Relaxed point defects in Cd2TiO4 (Fd-3m)

Each is one defect in a periodic cell, named by the atoms that it adds and removes. Nearby atoms may have rearranged, and its site needn't be the most stable one. Unless it was free, the lattice is the bulk crystal's, which may come from another functional.

Cd in place of one O atom (Cd25O47Ti12, charge +3, atomic moments summing to 0.7 μB), loosely relaxed in r2SCAN:
84
Lattice="8.991 4.4955 -4.4955 4.4955 -8.991 -4.4955 -4.4955 -4.4955 -8.991" pbc="T T T"
Cd 8.816 -6.822 -15.909
O 6.62 -6.799 -15.825
O 6.821 -9.03 -13.595
O 4.423 -6.691 -13.605
Cd 4.512 -8.975 -13.492
O 9.201 -6.775 -13.529
Cd 6.754 -6.748 -13.531
O 6.648 -4.473 -13.458
Cd 8.951 -4.475 -13.489
Cd 2.24 -11.253 -13.368
O 2.219 -8.98 -13.354
O 4.538 -2.325 -13.444
Ti 5.587 -3.416 -12.393
Ti 1.151 -7.903 -12.321
Cd 6.665 -0.194 -11.412
O 0.11 -9.037 -11.271
O 2.2 -6.806 -11.27
Cd 4.509 -6.653 -11.339
Cd 2.206 -4.5 -11.258
O 4.514 -4.428 -11.288
O 6.673 -2.39 -11.315
Cd 8.971 -2.263 -11.25
O 4.419 -0.083 -11.25
O 6.81 -6.709 -11.232
O -0.113 -4.558 -11.23
O 8.9 -4.583 -11.209
Cd 11.164 -4.5 -11.224
Cd 0.05 -2.231 -11.204
O 2.304 -2.211 -11.181
O 4.524 -8.956 -11.122
Cd 2.42 -11.085 -10.179
Ti -1.145 -5.647 -10.173
Ti 7.838 -5.644 -10.127
Ti 3.372 -1.138 -10.141
Ti 4.29 -9.177 -9.355
O -2.255 -4.559 -9.173
O 2.453 -9.037 -9.072
O -0.105 -6.688 -9.064
O 8.867 -6.745 -9.057
O 6.736 -4.631 -9.05
O 4.457 -2.156 -9.061
Cd 2.175 -6.664 -9.007
Cd 4.458 -4.481 -9.017
O 11.155 -4.461 -8.954
Cd 6.731 -2.278 -9.018
O 9.001 -2.339 -8.971
O 6.725 0.221 -9.049
O 4.552 -7.053 -8.924
O 2.15 -4.39 -8.921
O 0.018 -2.267 -8.849
Ti 10.072 -3.392 -7.9
Ti 1.096 -3.343 -7.824
Ti 5.618 1.106 -7.836
Ti 5.757 -7.738 -7.688
O 4.545 -8.945 -6.992
O -0.047 -4.385 -6.785
O 9.045 -4.437 -6.816
O 2.195 -2.293 -6.777
Cd 4.496 -2.298 -6.752
Cd 2.332 -0.002 -6.827
O 4.576 0.026 -6.794
Cd 11.231 -0.016 -6.758
O 6.685 2.192 -6.83
O 2.273 -6.701 -6.743
O 4.436 -4.612 -6.748
Cd 6.759 -4.437 -6.713
O 6.779 -2.168 -6.734
O 8.913 -0.07 -6.746
Cd 8.987 2.184 -6.727
O 6.793 -6.692 -6.642
Ti 3.355 -5.647 -5.684
Ti 7.852 -1.12 -5.656
O 4.438 -6.756 -4.68
O 2.315 -4.601 -4.583
O -0.041 -2.024 -4.579
O 6.805 -0.062 -4.576
Cd 8.937 4.444 -4.591
Cd 0.03 -4.539 -4.515
Cd 2.318 -2.323 -4.509
Cd 4.494 -0.042 -4.509
Cd 6.701 2.227 -4.499
O 4.596 -2.35 -4.425
O 1.96 0.051 -4.423
O 2.296 -2.224 -2.244

Ti in place of one O atom (Cd24O47Ti13, charge +2), loosely relaxed in r2SCAN:
84
Lattice="8.991 4.4955 -4.4955 4.4955 -8.991 -4.4955 -4.4955 -4.4955 -8.991" pbc="T T T"
O 6.783 -6.833 -15.835
O 6.812 -9.026 -13.57
Cd 6.773 -6.756 -13.567
O 4.441 -6.681 -13.636
Cd 4.499 -8.987 -13.531
O 9.237 -6.78 -13.47
Cd 8.896 -4.448 -13.479
O 2.201 -8.957 -13.407
O 6.623 -4.439 -13.43
O 4.496 -2.325 -13.416
Cd 2.236 -11.249 -13.252
Ti 5.601 -3.343 -12.361
Ti 1.165 -7.905 -12.325
Cd 0.126 -11.306 -11.388
Cd 4.533 -6.622 -11.366
Cd -2.207 -9.064 -11.271
O 0.116 -8.987 -11.252
O 4.509 -8.915 -11.252
O 2.232 -6.801 -11.277
Cd 2.214 -4.511 -11.278
O 4.537 -4.393 -11.28
O 6.645 -2.224 -11.319
Cd 8.911 -2.225 -11.266
O 6.825 -6.711 -11.249
O -0.096 -4.568 -11.246
O 8.88 -4.565 -11.201
Cd -0.023 -2.26 -11.213
O 2.233 -2.26 -11.182
O 4.322 -0.195 -11.199
Cd 11.147 -4.422 -11.136
Ti -1.134 -5.672 -10.188
Ti 7.838 -5.648 -10.132
Ti 3.315 -1.198 -10.117
Ti 4.203 -9.248 -9.518
Ti 2.392 -11.084 -9.24
O -2.253 -4.648 -9.23
O 8.892 -6.756 -9.095
O -0.079 -6.691 -9.063
O 6.731 -4.637 -9.062
O 2.336 -9.143 -8.972
Cd 2.169 -6.671 -9.011
Cd 4.448 -4.484 -9.023
Cd 6.732 -2.278 -9.044
O 4.458 -2.167 -9.017
Cd 9.054 -0.096 -9.018
O 6.736 0.26 -8.993
O 4.444 -7.133 -8.94
O 11.152 -4.504 -8.921
O 2.158 -4.393 -8.937
O 9.039 -2.373 -8.944
O 0.027 -2.291 -8.887
Ti 10.132 -3.393 -7.861
Ti 1.081 -3.364 -7.843
Ti 5.507 0.981 -7.782
Ti 5.631 -7.826 -7.674
O 6.707 2.216 -7.071
O 4.465 -8.998 -6.883
Cd -2.323 -4.379 -6.882
O 2.21 -6.663 -6.755
O 4.445 -4.623 -6.78
O -0.01 -4.412 -6.782
O 9.056 -4.442 -6.825
O 2.151 -2.32 -6.759
O 6.79 -2.174 -6.763
O 8.941 -0.082 -6.76
Cd 2.277 -0.028 -6.817
O 6.715 -6.772 -6.66
Cd 6.751 -4.488 -6.733
Cd 4.481 -2.355 -6.724
O 4.48 -0.075 -6.675
Cd 9.055 2.177 -6.647
Ti 3.324 -5.631 -5.708
Ti 7.863 -1.127 -5.688
O 4.347 -6.749 -4.747
O 2.316 -4.575 -4.576
O 6.804 -0.044 -4.633
Cd 2.301 -2.328 -4.501
O -0.166 -2.127 -4.494
Cd 4.472 -0.071 -4.463
Cd 6.698 2.225 -4.497
Cd 8.964 4.474 -4.491
O 4.595 -2.37 -4.413
O 1.825 -0.044 -4.425
O 2.322 -2.28 -2.253

Ti in place of one O atom (Cd24O47Ti13, charge +4), loosely relaxed in r2SCAN:
84
Lattice="8.991 4.4955 -4.4955 4.4955 -8.991 -4.4955 -4.4955 -4.4955 -8.991" pbc="T T T"
O 6.708 -6.817 -15.828
O 4.426 -6.695 -13.65
Cd 4.514 -8.982 -13.555
O 6.843 -8.978 -13.585
Cd 6.728 -6.733 -13.569
Cd 8.884 -4.437 -13.492
O 2.209 -8.963 -13.372
O 9.495 -6.697 -13.448
O 6.619 -4.468 -13.446
O 4.52 -2.334 -13.404
Cd 2.251 -11.235 -13.183
Ti 5.594 -3.373 -12.366
Ti 1.164 -7.91 -12.307
Cd -0.046 -11.305 -11.464
Cd 4.523 -6.582 -11.4
O 0.096 -9.012 -11.257
O 6.826 -6.738 -11.259
O 4.518 -4.389 -11.261
O 6.663 -2.294 -11.302
Cd 8.937 -2.262 -11.265
O 4.553 -8.876 -11.246
O 2.236 -6.814 -11.244
O -0.113 -4.575 -11.234
O 8.883 -4.613 -11.218
Cd 2.2 -4.502 -11.246
Cd 11.125 -4.486 -11.174
Cd -0.024 -2.271 -11.181
O 4.388 -0.122 -11.204
O 2.257 -2.227 -11.114
Ti -1.163 -5.672 -10.194
Ti 7.828 -5.678 -10.115
Ti 3.365 -1.144 -10.108
Ti 2.351 -11.121 -9.659
Ti 4.328 -9.114 -9.523
O 2.413 -9.259 -9.25
O -2.274 -4.613 -9.242
O 8.847 -6.788 -9.058
O -0.109 -6.693 -9.068
Cd 2.146 -6.641 -9.012
O 6.705 -4.684 -9.049
Cd 4.431 -4.445 -9.017
Cd 6.748 -2.364 -9.036
O 9.007 -2.371 -8.969
O 4.493 -2.123 -9.012
O 6.804 0.533 -8.973
O 4.441 -7.206 -8.873
O 11.13 -4.478 -8.915
O 2.15 -4.376 -8.907
O 0.027 -2.272 -8.844
Ti 10.083 -3.399 -7.87
Ti 1.086 -3.344 -7.809
Ti 5.626 -7.853 -7.552
Ti 5.609 1.094 -7.619
O 4.423 -9.055 -6.857
Cd -2.317 -4.55 -6.948
O 2.23 -6.73 -6.783
O 4.427 -4.641 -6.782
O 9.02 -4.464 -6.836
O -0.026 -4.416 -6.78
O 6.781 -2.165 -6.772
O 8.907 -0.063 -6.793
Cd 2.343 -0.023 -6.85
Cd 11.243 -0.048 -6.779
Cd 6.728 -4.503 -6.706
Cd 4.502 -2.355 -6.72
O 2.178 -2.284 -6.738
O 4.549 -0.036 -6.7
O 6.684 2.191 -6.696
Cd 9.003 2.159 -6.676
O 6.711 -6.783 -6.598
Ti 3.321 -5.663 -5.721
Ti 7.853 -1.126 -5.686
O 4.385 -6.771 -4.769
O -0.285 -2.046 -4.792
O 2.315 -4.602 -4.595
O 6.825 -0.074 -4.588
Cd 0.068 -4.604 -4.538
Cd 2.329 -2.351 -4.505
Cd 4.519 -0.078 -4.457
Cd 8.924 4.442 -4.512
O 4.608 -2.363 -4.408
O 1.769 -0.056 -4.379
Cd 6.699 2.235 -4.386
O 2.27 -2.258 -2.279

Ti in place of one O atom (Cd24O47Ti13, charge -2), loosely relaxed in r2SCAN:
84
Lattice="8.991 4.4955 -4.4955 4.4955 -8.991 -4.4955 -4.4955 -4.4955 -8.991" pbc="T T T"
O 6.654 -6.878 -15.768
Cd 4.552 -8.885 -13.687
O 4.435 -6.632 -13.671
O 6.865 -9.015 -13.62
O 6.6 -4.494 -13.577
Cd 0.16 -13.38 -13.514
Cd 6.974 -6.753 -13.534
O 4.537 -2.265 -13.486
O 2.23 -9.015 -13.414
O 9.238 -6.711 -12.699
Ti 1.163 -7.825 -12.47
Ti 5.533 -3.445 -12.513
Cd 2.754 -10.844 -12.051
O 0.008 -8.702 -11.455
O 6.571 -2.451 -11.494
Cd 6.723 -9.01 -11.367
O 4.49 -8.938 -11.399
Cd 4.497 -6.661 -11.413
Cd 2.216 -4.533 -11.42
O 4.454 -4.452 -11.372
Cd 0.02 -11.202 -11.299
O 2.209 -6.79 -11.335
O 6.744 -6.661 -11.227
O -0.071 -4.598 -11.205
O 8.821 -4.455 -11.215
Cd 8.854 -2.161 -11.245
O 4.417 -0.187 -11.225
Cd 6.79 -0.042 -11.212
Cd 11.11 -4.374 -11.082
Cd -0.102 -2.357 -11.1
O 2.229 -2.249 -11.099
Ti 7.833 -5.587 -10.187
Ti -1.149 -5.721 -10.149
Ti 3.407 -1.175 -10.136
Ti 4.025 -9.369 -9.665
O 8.979 -6.79 -9.351
Ti 2.087 -11.198 -9.28
Cd 8.814 -0.158 -9.161
Cd -0.094 -9.026 -9.127
O 4.324 -7.197 -9.093
O -0.088 -6.774 -9.066
O -2.138 -4.698 -9.103
O 6.753 -4.589 -9.073
Cd 4.535 -4.498 -9.104
O 2.307 -4.427 -9.137
O 4.507 -2.195 -9.069
Cd 6.836 -2.161 -9.122
Cd 2.119 -6.671 -9.038
O 2.262 -9.217 -8.935
O 11.346 -4.479 -8.86
O 9.233 -2.561 -8.947
O 0.059 -2.198 -8.884
O 6.558 0.499 -8.353
Ti 1.291 -3.309 -8.04
Ti 5.542 -7.896 -7.863
Ti 10.18 -3.524 -7.823
O 0.339 -4.406 -7.083
O 6.727 -6.858 -7.047
Ti 5.546 1.181 -7.03
O 8.995 -4.633 -6.889
Cd 11.22 -0.122 -6.864
O 4.497 -8.929 -6.816
O 2.246 -6.681 -6.791
O 4.411 -4.65 -6.803
O 2.259 -2.3 -6.834
Cd 4.559 -2.346 -6.805
O 6.848 -2.29 -6.78
O 8.934 -0.098 -6.822
Cd 6.693 -4.625 -6.713
Cd 9.042 2.195 -6.734
O 6.858 2.429 -6.551
O 4.35 -0.155 -6.543
Ti 7.858 -1.135 -5.768
Ti 3.282 -5.635 -5.69
O 6.711 -0.018 -4.81
O 4.263 -6.654 -4.612
O 2.163 -4.592 -4.634
Cd 2.235 -2.403 -4.582
O 1.727 -0.177 -4.551
O 4.556 -2.313 -4.538
O -0.348 -2.178 -4.542
Cd 4.278 -0.059 -4.379
Cd 6.787 2.302 -4.32
O 2.289 -2.224 -2.294

Ti in place of one O atom (Cd24O47Ti13, charge +3, atomic moments summing to 0.9 μB), loosely relaxed in r2SCAN:
84
Lattice="8.991 4.4955 -4.4955 4.4955 -8.991 -4.4955 -4.4955 -4.4955 -8.991" pbc="T T T"
O 6.779 -6.833 -15.841
O 6.814 -9.015 -13.568
Cd 6.76 -6.751 -13.577
O 4.434 -6.68 -13.647
Cd 4.501 -8.979 -13.542
Cd 8.882 -4.448 -13.485
O 2.205 -8.957 -13.395
O 9.263 -6.799 -13.449
O 6.614 -4.445 -13.436
O 4.492 -2.325 -13.424
Cd 2.24 -11.242 -13.239
Ti 5.597 -3.341 -12.366
Ti 1.169 -7.906 -12.314
Cd 0.109 -11.31 -11.39
Cd 4.534 -6.594 -11.388
O 2.243 -6.801 -11.265
O 6.82 -6.726 -11.254
Cd 2.211 -4.507 -11.269
O 4.531 -4.38 -11.274
O 6.645 -2.229 -11.32
Cd 8.913 -2.234 -11.27
O 0.115 -8.992 -11.246
O 4.506 -8.903 -11.237
O -0.103 -4.566 -11.233
O 8.886 -4.582 -11.219
Cd 11.14 -4.44 -11.153
Cd -0.011 -2.258 -11.199
O 2.24 -2.256 -11.163
O 4.332 -0.184 -11.193
Ti -1.146 -5.673 -10.184
Ti 7.837 -5.66 -10.137
Ti 3.325 -1.189 -10.107
Ti 4.273 -9.162 -9.506
Ti 2.382 -11.096 -9.289
O -2.26 -4.638 -9.228
O 2.378 -9.181 -9.067
O 8.892 -6.769 -9.103
O -0.087 -6.696 -9.067
O 6.728 -4.656 -9.065
Cd 2.16 -6.648 -9.012
Cd 4.446 -4.466 -9.023
O 9.034 -2.382 -8.954
Cd 6.736 -2.301 -9.049
O 4.467 -2.15 -9
Cd 9.055 -0.113 -9.024
O 6.72 0.29 -8.975
O 4.454 -7.162 -8.913
O 11.148 -4.51 -8.932
O 2.157 -4.38 -8.921
O 0.025 -2.278 -8.862
Ti 10.131 -3.397 -7.869
Ti 1.081 -3.354 -7.823
Ti 5.492 0.961 -7.744
Ti 5.637 -7.823 -7.611
O 6.704 2.212 -7.104
O 4.453 -9.014 -6.875
Cd -2.324 -4.4 -6.884
O 2.218 -6.688 -6.768
O 4.449 -4.646 -6.783
O -0.015 -4.412 -6.773
O 9.056 -4.446 -6.831
O 6.789 -2.166 -6.769
O 8.935 -0.067 -6.781
Cd 2.286 -0.03 -6.83
Cd 6.757 -4.481 -6.731
Cd 4.486 -2.378 -6.711
O 2.156 -2.304 -6.74
O 4.486 -0.086 -6.661
Cd 9.04 2.174 -6.661
O 6.73 -6.765 -6.633
Ti 3.323 -5.645 -5.709
Ti 7.862 -1.118 -5.697
O 4.359 -6.76 -4.75
O 2.316 -4.581 -4.585
O -0.207 -2.076 -4.594
O 6.807 -0.036 -4.638
Cd 2.312 -2.336 -4.499
Cd 6.699 2.228 -4.469
Cd 8.953 4.465 -4.482
O 4.601 -2.366 -4.405
Cd 4.484 -0.075 -4.443
O 1.802 -0.03 -4.404
Cd 2.285 -4.566 -2.287
O 2.303 -2.27 -2.264

Ti in place of one O atom (Cd24O47Ti13, charge +5, atomic moments summing to 0.7 μB), loosely relaxed in r2SCAN:
84
Lattice="8.991 4.4955 -4.4955 4.4955 -8.991 -4.4955 -4.4955 -4.4955 -8.991" pbc="T T T"
Cd 8.825 -6.786 -15.915
O 6.622 -6.8 -15.818
Cd 4.513 -8.983 -13.563
O 6.865 -8.981 -13.617
O 4.393 -6.7 -13.646
Cd 6.686 -6.731 -13.559
O 9.484 -6.705 -13.49
O 6.606 -4.479 -13.452
Cd 8.868 -4.437 -13.47
Cd 2.244 -11.251 -13.398
O 2.203 -8.996 -13.356
O 4.527 -2.324 -13.393
Ti 5.575 -3.404 -12.359
Ti 1.164 -7.927 -12.291
Cd 4.504 -6.594 -11.399
Cd 6.705 -0.171 -11.399
O 4.549 -8.896 -11.269
O 6.82 -6.75 -11.268
O 4.494 -4.407 -11.253
O 6.674 -2.374 -11.291
O 0.105 -9.06 -11.235
O 2.216 -6.825 -11.231
O -0.121 -4.562 -11.213
O 8.899 -4.625 -11.213
Cd 2.193 -4.494 -11.238
Cd 11.142 -4.487 -11.174
Cd 0.025 -2.255 -11.212
Cd 8.964 -2.281 -11.249
O 4.492 -0.014 -11.192
O 2.311 -2.192 -11.133
Ti -1.163 -5.641 -10.16
Ti 7.824 -5.691 -10.125
Ti 3.411 -1.115 -10.132
Ti 2.374 -11.093 -9.62
Ti 4.34 -9.105 -9.546
O 2.425 -9.243 -9.225
O -2.256 -4.549 -9.158
O 8.86 -6.799 -9.076
O -0.117 -6.681 -9.055
O 6.695 -4.705 -9.055
Cd 2.142 -6.637 -8.996
Cd 4.421 -4.448 -9.009
Cd 6.745 -2.398 -9.027
O 8.993 -2.377 -8.976
O 4.491 -2.11 -9.025
Cd 9.06 -0.12 -9.012
O 6.799 0.521 -9.017
O 4.436 -7.201 -8.909
O 11.144 -4.475 -8.907
O 2.135 -4.371 -8.899
O 0.005 -2.272 -8.847
Ti 10.06 -3.41 -7.875
Ti 1.07 -3.34 -7.805
Ti 5.596 1.074 -7.656
Ti 5.639 -7.839 -7.608
Cd 2.349 -0.032 -6.875
O 4.456 -9.021 -6.849
O 4.43 -4.65 -6.763
O 9.005 -4.474 -6.835
O -0.063 -4.402 -6.764
O 6.764 -2.159 -6.771
O 8.891 -0.044 -6.781
Cd 11.221 -0.017 -6.758
O 6.685 2.186 -6.761
O 6.743 -6.765 -6.69
O 2.267 -6.722 -6.749
Cd 6.732 -4.479 -6.715
Cd 4.488 -2.358 -6.715
O 2.166 -2.291 -6.735
O 4.554 -0.044 -6.706
Cd 9.005 2.178 -6.675
Ti 3.353 -5.666 -5.681
Ti 7.836 -1.118 -5.682
O -0.271 -2.036 -4.767
O 4.448 -6.757 -4.681
O 2.326 -4.607 -4.578
O 6.813 -0.067 -4.576
Cd 2.33 -2.351 -4.494
Cd 4.512 -0.091 -4.453
Cd 8.925 4.437 -4.513
O 4.606 -2.381 -4.391
O 1.772 -0.056 -4.416
Cd 6.7 2.226 -4.426
O 2.279 -2.218 -2.251

Ti in place of one O atom (Cd24O47Ti13, charge -1, atomic moments summing to 0.8 μB), loosely relaxed in r2SCAN:
84
Lattice="8.991 4.4955 -4.4955 4.4955 -8.991 -4.4955 -4.4955 -4.4955 -8.991" pbc="T T T"
O 6.859 -6.877 -15.753
Cd 4.52 -8.906 -13.669
O 4.418 -6.643 -13.689
O 6.836 -9.047 -13.626
O 6.619 -4.517 -13.595
Cd 6.801 -6.769 -13.538
O 4.49 -2.302 -13.507
O 2.219 -9.028 -13.356
O 9.066 -6.656 -13.114
Ti 5.525 -3.467 -12.533
Ti 1.126 -7.925 -12.372
Cd 2.836 -10.868 -11.961
O 6.581 -2.481 -11.539
Cd 0.159 -11.284 -11.398
Cd 6.718 -9.027 -11.367
O 4.498 -8.939 -11.375
Cd 4.473 -6.674 -11.407
Cd 2.219 -4.538 -11.373
O 4.476 -4.474 -11.368
O 0.028 -8.92 -11.304
O 2.174 -6.825 -11.316
O 6.761 -6.644 -11.237
O -0.089 -4.574 -11.223
O 8.837 -4.452 -11.214
O 2.232 -2.256 -11.163
Cd 8.851 -2.142 -11.187
O 4.411 -0.207 -11.242
Cd 6.731 -0.107 -11.159
Cd 11.153 -4.338 -11.097
Cd -0.056 -2.339 -11.065
Ti 7.818 -5.553 -10.188
Ti 3.388 -1.192 -10.154
Ti -1.159 -5.664 -10.123
Ti 4.092 -9.351 -9.613
O 9.033 -6.824 -9.568
Ti 2.179 -11.196 -9.174
O 4.364 -7.175 -9.086
O -2.151 -4.651 -9.059
Cd 4.548 -4.488 -9.096
O 2.302 -4.405 -9.102
O 4.488 -2.201 -9.08
Cd 6.828 -2.13 -9.082
Cd 8.786 -0.119 -9.142
O 2.3 -9.175 -8.996
Cd -0.106 -8.901 -9.022
O -0.072 -6.684 -9.042
Cd 2.148 -6.655 -9.028
O 6.777 -4.554 -9.046
Cd -4.349 -4.426 -9.037
O 11.322 -4.531 -8.884
O 9.323 -2.503 -8.881
O 0.067 -2.208 -8.843
O 6.365 0.455 -8.377
Ti 1.284 -3.324 -7.978
Ti 5.58 -7.872 -7.854
Ti 10.266 -3.502 -7.794
Ti 5.271 1.327 -7.21
O 6.796 -6.824 -7.08
O 0.312 -4.391 -7.002
O 9.047 -4.592 -6.884
Cd 11.199 -0.119 -6.875
O 6.749 2.458 -6.872
O 4.518 -8.93 -6.835
O 2.211 -6.657 -6.797
O 4.423 -4.653 -6.799
Cd 4.546 -2.357 -6.785
O 2.265 -2.306 -6.795
O 6.818 -2.301 -6.758
O 8.898 -0.094 -6.821
Cd 6.708 -4.618 -6.683
Cd 9.023 2.199 -6.726
O 4.352 -0.158 -6.574
Ti 7.819 -1.125 -5.762
Ti 3.264 -5.617 -5.698
O 4.231 -6.685 -4.668
O 6.734 -0.047 -4.712
O 2.166 -4.574 -4.618
Cd 2.248 -2.378 -4.533
O 4.563 -2.398 -4.462
O -0.219 -2.164 -4.497
O 1.779 -0.137 -4.541
Cd 4.359 -0.094 -4.402
Cd 6.748 2.253 -4.446
O 2.307 -2.23 -2.234

Ti in place of one Cd atom (Cd23O48Ti13, charge +1, atomic moments summing to 0.9 μB), loosely relaxed in r2SCAN:
84
Lattice="8.991 4.4955 -4.4955 4.4955 -8.991 -4.4955 -4.4955 -4.4955 -8.991" pbc="T T T"
O 6.694 -6.796 -15.78
O 6.835 -9.053 -13.591
Cd 2.241 -11.241 -13.479
Cd 4.512 -8.997 -13.495
O 4.435 -6.692 -13.54
Cd 6.735 -6.724 -13.473
O 2.18 -8.943 -13.434
O 9.043 -6.81 -13.44
O 6.659 -4.39 -13.422
O 4.586 -2.099 -13.399
Ti 1.123 -7.865 -12.371
Ti 5.607 -3.32 -12.359
O 4.412 -0.087 -11.395
O 0.062 -8.944 -11.313
O 2.188 -6.804 -11.301
O 4.55 -4.403 -11.319
O 6.689 -2.302 -11.287
Cd 0.013 -11.247 -11.245
O 2.314 -11.178 -11.177
O 4.443 -9.052 -11.187
Cd 4.495 -6.736 -11.221
O 6.798 -6.687 -11.174
O -0.107 -4.555 -11.161
O 8.941 -4.556 -11.171
Cd 2.226 -4.505 -11.241
Cd 11.244 -4.507 -11.237
O 2.304 -2.2 -11.186
Ti 3.384 -1.119 -10.174
Ti 3.383 -10.112 -10.115
Ti -1.188 -5.612 -10.121
Ti 7.864 -5.618 -10.113
O -0.111 -6.66 -9.06
O 8.945 -6.67 -9.051
O -2.4 -4.584 -9.081
O 4.443 -2.167 -9.095
Cd -0.006 -8.984 -8.995
O 2.32 -9.048 -9.041
Cd 2.225 -6.742 -9.003
O 6.797 -4.553 -9.048
Cd 4.496 -4.497 -8.993
Cd 6.768 -2.251 -8.984
O 4.55 -6.827 -8.891
O 2.196 -4.44 -8.939
O 11.394 -4.411 -8.907
O 0.048 -2.324 -8.936
O 9.104 -2.334 -8.927
O 6.674 0.055 -8.946
Ti 1.13 -3.375 -7.873
Ti 10.182 -3.383 -7.867
Ti 5.612 1.12 -7.871
Ti 5.61 -7.876 -7.814
O 6.689 -6.794 -6.802
O 0.052 -4.437 -6.815
O 9.1 -4.439 -6.827
O 2.196 -2.306 -6.813
Cd 4.498 -2.257 -6.765
O 4.55 0.058 -6.801
O 6.681 2.185 -6.81
Cd 0.001 -6.745 -6.746
O 2.304 -6.691 -6.7
O 4.443 -4.591 -6.668
Cd -2.251 -4.486 -6.75
Cd 6.767 -4.489 -6.746
O 6.806 -2.19 -6.686
Cd 2.249 -0.001 -6.746
O 8.932 -0.05 -6.673
Cd 8.981 2.252 -6.743
O 4.582 -8.907 -6.592
Ti 3.386 -5.675 -5.628
Ti 7.871 -1.128 -5.615
O 4.408 -6.895 -4.587
O 2.335 -4.604 -4.564
O 6.813 -0.049 -4.552
Cd 0.009 -4.505 -4.496
Cd 2.259 -2.27 -4.515
O -0.048 -2.184 -4.547
Cd 4.481 0.003 -4.492
Cd 6.752 2.248 -4.508
O 4.559 -2.301 -4.446
O 2.158 0.058 -4.397
Cd 4.497 2.246 -2.25
Cd 2.249 -4.497 -2.25
O 2.3 -2.198 -2.208
Ti 0.002 -0.002 -0.002
